Relaxed structures from a DFT study of Al(N(CH3)2)3F adsorbed on Al-terminated Al3Ta(110)

They can include metastable forms and reference structures, such as a clean host or a free molecule. Learned potentials proposed many of the starting structures, and made any amorphous part.

A slab (Al89C6FH18N3Ta24), relaxed in rev-vdW-DF2 with the first 64 atoms held:
141
Lattice="13.8361 0 0 -3.2695 13.4442 0 0 0 27.5" pbc="T T F"
Al 2.39 0.84 6
Al 9.308 0.84 6
Al 0.252 2.521 6
Al 7.17 2.521 6
Al 5.032 4.201 6
Al 11.95 4.201 6
Al 2.893 5.882 6
Al 9.811 5.882 6
Al 0.755 7.562 6
Al 7.673 7.562 6
Al -1.383 9.243 6
Al 5.535 9.243 6
Al 3.397 10.923 6
Al 10.315 10.923 6
Al 1.259 12.604 6
Al 8.177 12.604 6
Al 0 0 7.36
Ta 6.918 0 7.36
Al 4.78 1.681 7.36
Ta 11.698 1.681 7.36
Ta 2.642 3.361 7.36
Al 9.56 3.361 7.36
Al 0.503 5.042 7.36
Ta 7.421 5.042 7.36
Ta -1.635 6.722 7.36
Al 5.283 6.722 7.36
Ta 3.145 8.403 7.36
Al 10.063 8.403 7.36
Al 1.007 10.083 7.36
Ta 7.925 10.083 7.36
Ta -1.131 11.764 7.36
Al 5.787 11.764 7.36
Al 2.39 0.84 8.72
Al 9.308 0.84 8.72
Al 0.252 2.521 8.72
Al 7.17 2.521 8.72
Al 5.032 4.201 8.72
Al 11.95 4.201 8.72
Al 2.893 5.882 8.72
Al 9.811 5.882 8.72
Al 0.755 7.562 8.72
Al 7.673 7.562 8.72
Al -1.383 9.243 8.72
Al 5.535 9.243 8.72
Al 3.397 10.923 8.72
Al 10.315 10.923 8.72
Al 1.259 12.604 8.72
Al 8.177 12.604 8.72
Ta 0 0 10.079
Al 6.918 0 10.079
Ta 4.78 1.681 10.079
Al 11.698 1.681 10.079
Al 2.642 3.361 10.079
Ta 9.56 3.361 10.079
Ta 0.503 5.042 10.079
Al 7.421 5.042 10.079
Al -1.635 6.722 10.079
Ta 5.283 6.722 10.079
Al 3.145 8.403 10.079
Ta 10.063 8.403 10.079
Ta 1.007 10.083 10.079
Al 7.925 10.083 10.079
Al -1.131 11.764 10.079
Ta 5.787 11.764 10.079
Al 2.393 0.845 11.438
Al 9.313 0.845 11.414
Al 7.169 2.526 11.406
Al 11.944 4.196 11.395
Al 2.891 5.873 11.361
Al 9.805 5.878 11.416
Al 0.754 7.559 11.405
Al 7.667 7.555 11.419
Al -1.383 9.245 11.411
Al 5.538 9.236 11.414
Al 3.399 10.921 11.409
Al 10.319 10.939 11.414
Al 1.257 12.605 11.362
Al 8.188 12.616 11.42
Al 0.251 2.522 11.467
Al 5.028 4.196 11.486
Ta 11.707 1.702 12.816
Ta 2.627 3.359 12.759
Ta 7.407 5.027 12.821
Ta 12.187 6.728 12.78
Ta 3.148 8.392 12.784
Ta 7.93 10.086 12.796
Ta -1.108 11.771 12.782
Ta 3.663 13.437 12.776
Al 0.469 5.029 12.933
Al 4.781 1.682 12.973
Al 9.547 3.358 12.994
Al 10.062 8.41 13.006
Al 1.006 10.054 12.981
Al 5.799 11.764 13.004
Al 0.072 0.095 13.111
Al 5.258 6.662 13.074
Al 2.839 5.871 13.924
Al 1.304 12.541 13.935
Al 7.162 2.525 14.027
Al 11.917 4.212 14.007
Al 0.733 7.569 14.033
Al 5.539 9.235 14.046
Al -1.383 9.259 14.047
Al 3.418 10.906 14.041
Al 10.33 10.943 14.04
Al 9.319 0.841 14.051
Al 9.791 5.888 14.05
Al 7.666 7.561 14.056
Al 8.197 12.616 14.054
Al 2.485 0.833 14.177
Al 0.348 2.665 14.28
Al 4.866 4.093 14.321
H 1.121 5.21 15.867
H 4.93 0.87 16.101
N 2.796 0.846 16.187
N 0.686 3.151 16.248
N 4.307 3.871 16.303
H 0.807 0.083 16.37
H -0.535 4.904 16.425
H 3.151 5.689 16.373
Al 2.611 2.744 16.542
H 0.944 12.73 16.491
C 0.518 4.596 16.553
C 4.119 0.378 16.654
H 5.868 2.449 16.685
H -1.184 12.357 16.686
H 4.861 5.877 16.821
C -1.479 13.409 16.839
H 13.44 1.407 16.887
C 3.99 5.203 16.899
H 12.593 2.938 17.11
C 5.435 3.352 17.133
C -0.254 2.452 17.174
H 6.235 4.11 17.176
H 0.815 4.809 17.596
H 4.246 0.561 17.736
H 1.718 0.169 17.921
H 3.711 5.096 17.96
H 0.103 2.506 18.215
F 2.625 2.824 18.248
H 5.101 3.127 18.159

A slab (Al89C6FH18N3Ta24), relaxed in rev-vdW-DF2 with the first 64 atoms held:
141
Lattice="13.8361 0 0 -3.2695 13.4442 0 0 0 27.5" pbc="T T F"
Al 2.39 0.84 6
Al 9.308 0.84 6
Al 0.252 2.521 6
Al 7.17 2.521 6
Al 5.032 4.201 6
Al 11.95 4.201 6
Al 2.893 5.882 6
Al 9.811 5.882 6
Al 0.755 7.562 6
Al 7.673 7.562 6
Al -1.383 9.243 6
Al 5.535 9.243 6
Al 3.397 10.923 6
Al 10.315 10.923 6
Al 1.259 12.604 6
Al 8.177 12.604 6
Al 0 0 7.36
Ta 6.918 0 7.36
Al 4.78 1.681 7.36
Ta 11.698 1.681 7.36
Ta 2.642 3.361 7.36
Al 9.56 3.361 7.36
Al 0.503 5.042 7.36
Ta 7.421 5.042 7.36
Ta -1.635 6.722 7.36
Al 5.283 6.722 7.36
Ta 3.145 8.403 7.36
Al 10.063 8.403 7.36
Al 1.007 10.083 7.36
Ta 7.925 10.083 7.36
Ta -1.131 11.764 7.36
Al 5.787 11.764 7.36
Al 2.39 0.84 8.72
Al 9.308 0.84 8.72
Al 0.252 2.521 8.72
Al 7.17 2.521 8.72
Al 5.032 4.201 8.72
Al 11.95 4.201 8.72
Al 2.893 5.882 8.72
Al 9.811 5.882 8.72
Al 0.755 7.562 8.72
Al 7.673 7.562 8.72
Al -1.383 9.243 8.72
Al 5.535 9.243 8.72
Al 3.397 10.923 8.72
Al 10.315 10.923 8.72
Al 1.259 12.604 8.72
Al 8.177 12.604 8.72
Ta 0 0 10.079
Al 6.918 0 10.079
Ta 4.78 1.681 10.079
Al 11.698 1.681 10.079
Al 2.642 3.361 10.079
Ta 9.56 3.361 10.079
Ta 0.503 5.042 10.079
Al 7.421 5.042 10.079
Al -1.635 6.722 10.079
Ta 5.283 6.722 10.079
Al 3.145 8.403 10.079
Ta 10.063 8.403 10.079
Ta 1.007 10.083 10.079
Al 7.925 10.083 10.079
Al -1.131 11.764 10.079
Ta 5.787 11.764 10.079
Al 2.389 0.843 11.379
Al 9.315 0.849 11.414
Al 7.175 2.522 11.413
Al 5.03 4.199 11.411
Al 2.884 5.876 11.413
Al 9.814 5.881 11.379
Al 0.752 7.552 11.413
Al 7.673 7.564 11.41
Al -1.385 9.241 11.411
Al 5.533 9.241 11.412
Al 3.395 10.921 11.412
Al 10.315 10.929 11.413
Al 1.26 12.604 11.41
Al 8.183 12.613 11.414
Al 0.248 2.52 11.459
Al 11.95 4.197 11.459
Ta 11.712 1.699 12.799
Ta 2.645 3.344 12.774
Ta 7.417 5.044 12.786
Ta 12.184 6.721 12.774
Ta 3.136 8.391 12.8
Ta 7.921 10.089 12.791
Ta -1.127 11.76 12.786
Ta 3.656 13.442 12.791
Al 0.016 0.03 13.016
Al 4.801 1.686 12.988
Al 9.585 3.383 13.015
Al 5.273 6.713 13.005
Al 10.063 8.424 12.988
Al 1.001 10.071 13.005
Al 5.788 11.765 13.003
Al 0.449 4.973 13.063
Al 2.437 0.828 13.97
Al 9.324 0.848 14.041
Al 7.176 2.525 14.049
Al 5.019 4.195 14.045
Al 2.875 5.856 14.047
Al 9.788 5.925 13.97
Al 0.734 7.538 14.047
Al 7.66 7.574 14.043
Al -1.386 9.229 14.045
Al 5.527 9.24 14.048
Al 3.396 10.915 14.048
Al 10.318 10.931 14.049
Al 1.273 12.593 14.043
Al 8.181 12.621 14.042
Al 0.282 2.491 14.269
Al 11.912 4.223 14.268
N 0.427 2.398 16.307
N 11.781 4.337 16.306
H 0.328 0.266 16.389
H 10.914 2.389 16.44
H 2.384 3.256 16.388
H 9.737 3.719 16.383
H 12.135 6.442 16.394
H 12.586 1.082 16.45
H 2.355 1.474 16.499
F 0.672 5.269 16.54
H 10.414 5.98 16.498
C -0.208 1.145 16.792
C 1.831 2.402 16.803
C 10.72 3.413 16.786
C 11.441 5.698 16.805
Al -0.316 4.005 17.095
H -0.175 1.09 17.893
H 1.844 2.45 17.907
H 10.657 3.427 17.887
H 11.48 5.719 17.909
N -0.353 3.965 18.901
H 0.94 5.63 19.02
H 12.194 2.308 19.184
C 0.394 4.94 19.678
C 12.765 3.05 19.762
H 1.135 4.452 20.347
H -0.271 5.545 20.329
H -0.388 2.489 20.435
H 12.043 3.579 20.421

A slab (Al89C6FH18N3Ta24), relaxed in rev-vdW-DF2 with the first 64 atoms held:
141
Lattice="13.8361 0 0 -3.2695 13.4442 0 0 0 27.5" pbc="T T F"
Al 2.39 0.84 6
Al 9.308 0.84 6
Al 0.252 2.521 6
Al 7.17 2.521 6
Al 5.032 4.201 6
Al 11.95 4.201 6
Al 2.893 5.882 6
Al 9.811 5.882 6
Al 0.755 7.562 6
Al 7.673 7.562 6
Al -1.383 9.243 6
Al 5.535 9.243 6
Al 3.397 10.923 6
Al 10.315 10.923 6
Al 1.259 12.604 6
Al 8.177 12.604 6
Al 0 0 7.36
Ta 6.918 0 7.36
Al 4.78 1.681 7.36
Ta 11.698 1.681 7.36
Ta 2.642 3.361 7.36
Al 9.56 3.361 7.36
Al 0.503 5.042 7.36
Ta 7.421 5.042 7.36
Ta -1.635 6.722 7.36
Al 5.283 6.722 7.36
Ta 3.145 8.403 7.36
Al 10.063 8.403 7.36
Al 1.007 10.083 7.36
Ta 7.925 10.083 7.36
Ta -1.131 11.764 7.36
Al 5.787 11.764 7.36
Al 2.39 0.84 8.72
Al 9.308 0.84 8.72
Al 0.252 2.521 8.72
Al 7.17 2.521 8.72
Al 5.032 4.201 8.72
Al 11.95 4.201 8.72
Al 2.893 5.882 8.72
Al 9.811 5.882 8.72
Al 0.755 7.562 8.72
Al 7.673 7.562 8.72
Al -1.383 9.243 8.72
Al 5.535 9.243 8.72
Al 3.397 10.923 8.72
Al 10.315 10.923 8.72
Al 1.259 12.604 8.72
Al 8.177 12.604 8.72
Ta 0 0 10.079
Al 6.918 0 10.079
Ta 4.78 1.681 10.079
Al 11.698 1.681 10.079
Al 2.642 3.361 10.079
Ta 9.56 3.361 10.079
Ta 0.503 5.042 10.079
Al 7.421 5.042 10.079
Al -1.635 6.722 10.079
Ta 5.283 6.722 10.079
Al 3.145 8.403 10.079
Ta 10.063 8.403 10.079
Ta 1.007 10.083 10.079
Al 7.925 10.083 10.079
Al -1.131 11.764 10.079
Ta 5.787 11.764 10.079
Al 2.395 0.85 11.419
Al 9.314 0.842 11.41
Al 0.262 2.534 11.42
Al 7.17 2.519 11.357
Al 5.028 4.198 11.44
Al 11.96 4.207 11.417
Al 9.808 5.879 11.407
Al 0.753 7.565 11.396
Al -1.395 9.24 11.414
Al 5.54 9.237 11.363
Al 3.396 10.925 11.4
Al 10.306 10.914 11.416
Al 1.254 12.607 11.413
Al 8.176 12.601 11.416
Al 2.888 5.88 11.461
Al 7.666 7.555 11.489
Ta 7.431 5.002 12.749
Ta 11.714 1.681 12.79
Ta 2.668 3.392 12.823
Ta 12.19 6.725 12.797
Ta 3.131 8.42 12.751
Ta 7.9 10.065 12.812
Ta -1.142 11.767 12.792
Ta 3.653 13.439 12.779
Al 0.002 0.002 13.008
Al 4.791 1.693 13.013
Al 9.592 3.358 12.975
Al 5.248 6.665 12.972
Al 0.998 10.099 12.986
Al 5.793 11.779 12.989
Al 0.543 5.078 13.059
Al 9.996 8.359 13.083
Al 7.237 2.489 13.923
Al 5.512 9.265 13.928
Al 9.338 0.827 14.045
Al 9.767 5.857 14.03
Al 0.743 7.599 14.007
Al -1.4 9.249 14.045
Al 3.386 10.932 14.022
Al 2.392 0.856 14.051
Al 0.274 2.535 14.054
Al 11.955 4.207 14.054
Al 10.3 10.913 14.052
Al 1.252 12.608 14.05
Al 8.18 12.587 14.054
Al 5.109 4.147 14.196
Al 2.946 5.981 14.276
Al 7.486 7.407 14.332
H 3.646 8.474 16.005
N 5.399 4.089 16.239
H 7.531 4.171 16.157
H 3.452 3.209 16.338
N 3.321 6.38 16.284
N 6.747 7.153 16.348
H 5.56 8.949 16.426
H 6.863 2.561 16.518
H 2.027 8.059 16.557
H 4.784 2.116 16.709
C 6.737 3.646 16.703
H 2.253 4.568 16.728
H 8.38 5.798 16.691
Al 5.182 5.945 16.725
C 3.095 7.799 16.671
C 4.418 3.147 16.85
C 6.407 8.48 16.948
H 7.265 9.167 16.86
H 1.35 6.062 17.004
C 2.344 5.593 17.099
C 7.926 6.686 17.146
H 8.693 7.479 17.159
H 3.381 7.967 17.724
H 6.854 3.809 17.79
H 4.293 3.332 17.93
H 6.14 8.373 18.014
H 2.625 5.58 18.165
H 7.642 6.461 18.188
F 5.191 5.983 18.42

A slab (Al89C6FH18N3Ta24), relaxed in rev-vdW-DF2 with the first 64 atoms held:
141
Lattice="13.8361 0 0 -3.2695 13.4442 0 0 0 27.5" pbc="T T F"
Al 2.39 0.84 6
Al 9.308 0.84 6
Al 0.252 2.521 6
Al 7.17 2.521 6
Al 5.032 4.201 6
Al 11.95 4.201 6
Al 2.893 5.882 6
Al 9.811 5.882 6
Al 0.755 7.562 6
Al 7.673 7.562 6
Al -1.383 9.243 6
Al 5.535 9.243 6
Al 3.397 10.923 6
Al 10.315 10.923 6
Al 1.259 12.604 6
Al 8.177 12.604 6
Al 0 0 7.36
Ta 6.918 0 7.36
Al 4.78 1.681 7.36
Ta 11.698 1.681 7.36
Ta 2.642 3.361 7.36
Al 9.56 3.361 7.36
Al 0.503 5.042 7.36
Ta 7.421 5.042 7.36
Ta -1.635 6.722 7.36
Al 5.283 6.722 7.36
Ta 3.145 8.403 7.36
Al 10.063 8.403 7.36
Al 1.007 10.083 7.36
Ta 7.925 10.083 7.36
Ta -1.131 11.764 7.36
Al 5.787 11.764 7.36
Al 2.39 0.84 8.72
Al 9.308 0.84 8.72
Al 0.252 2.521 8.72
Al 7.17 2.521 8.72
Al 5.032 4.201 8.72
Al 11.95 4.201 8.72
Al 2.893 5.882 8.72
Al 9.811 5.882 8.72
Al 0.755 7.562 8.72
Al 7.673 7.562 8.72
Al -1.383 9.243 8.72
Al 5.535 9.243 8.72
Al 3.397 10.923 8.72
Al 10.315 10.923 8.72
Al 1.259 12.604 8.72
Al 8.177 12.604 8.72
Ta 0 0 10.079
Al 6.918 0 10.079
Ta 4.78 1.681 10.079
Al 11.698 1.681 10.079
Al 2.642 3.361 10.079
Ta 9.56 3.361 10.079
Ta 0.503 5.042 10.079
Al 7.421 5.042 10.079
Al -1.635 6.722 10.079
Ta 5.283 6.722 10.079
Al 3.145 8.403 10.079
Ta 10.063 8.403 10.079
Ta 1.007 10.083 10.079
Al 7.925 10.083 10.079
Al -1.131 11.764 10.079
Ta 5.787 11.764 10.079
Al 2.394 0.841 11.412
Al 0.251 2.519 11.412
Al 5.036 4.202 11.38
Al 11.939 4.194 11.397
Al 2.895 5.883 11.411
Al 9.806 5.87 11.409
Al 0.755 7.561 11.411
Al 7.671 7.56 11.412
Al -1.385 9.242 11.411
Al 5.535 9.248 11.412
Al 3.403 10.931 11.411
Al 10.315 10.924 11.411
Al 1.264 12.611 11.41
Al 8.175 12.608 11.383
Al 9.304 0.839 11.47
Al 7.17 2.517 11.469
Ta 6.928 0.013 12.793
Ta 11.698 1.666 12.783
Ta 2.639 3.364 12.784
Ta 7.407 5.038 12.786
Ta 12.195 6.712 12.794
Ta 3.143 8.408 12.791
Ta 7.928 10.081 12.786
Ta -1.126 11.762 12.792
Al 0.018 0.006 12.989
Al 4.804 1.701 13.005
Al 0.505 5.04 12.997
Al 5.285 6.742 12.989
Al 10.059 8.396 13.002
Al 1.006 10.082 13
Al 5.802 11.796 13.011
Al 9.498 3.285 13.081
Al 2.395 0.844 14.047
Al 0.244 2.515 14.047
Al 5.013 4.241 13.973
Al 11.953 4.188 14.004
Al 2.883 5.893 14.045
Al 9.796 5.871 14.036
Al 0.748 7.559 14.049
Al 7.67 7.552 14.048
Al -1.385 9.236 14.048
Al 5.538 9.251 14.048
Al 3.398 10.938 14.034
Al 10.327 10.915 14.045
Al 1.272 12.608 14.033
Al 8.218 12.598 13.979
Al 9.314 0.803 14.308
Al 7.121 2.512 14.305
H 10.496 3.586 16.073
H 4.793 2.041 16.202
H 6.078 11.919 16.22
H 5.894 0.645 16.341
N 6.872 2.545 16.337
N 9.393 0.613 16.355
H 4.477 12.691 16.357
H 11.337 1.496 16.541
H 5.594 4.261 16.474
H 7.34 4.626 16.535
H 8.061 13.158 16.516
C 5.714 1.672 16.69
H 9.852 5.116 16.73
C 5.517 12.737 16.709
C 10.787 0.609 16.88
C 6.574 3.908 16.856
C 10.306 4.128 17.018
Al 8.43 1.97 17.363
H 11.293 4.37 17.469
H 5.561 1.653 17.78
H 5.531 12.581 17.798
N 9.477 3.351 17.887
H 10.791 0.575 17.983
H 6.51 3.904 17.959
F 7.792 1.205 18.728
H 8.82 4.97 19.116
C 9.309 3.974 19.189
H 10.287 4.133 19.685
H 8.698 3.34 19.846
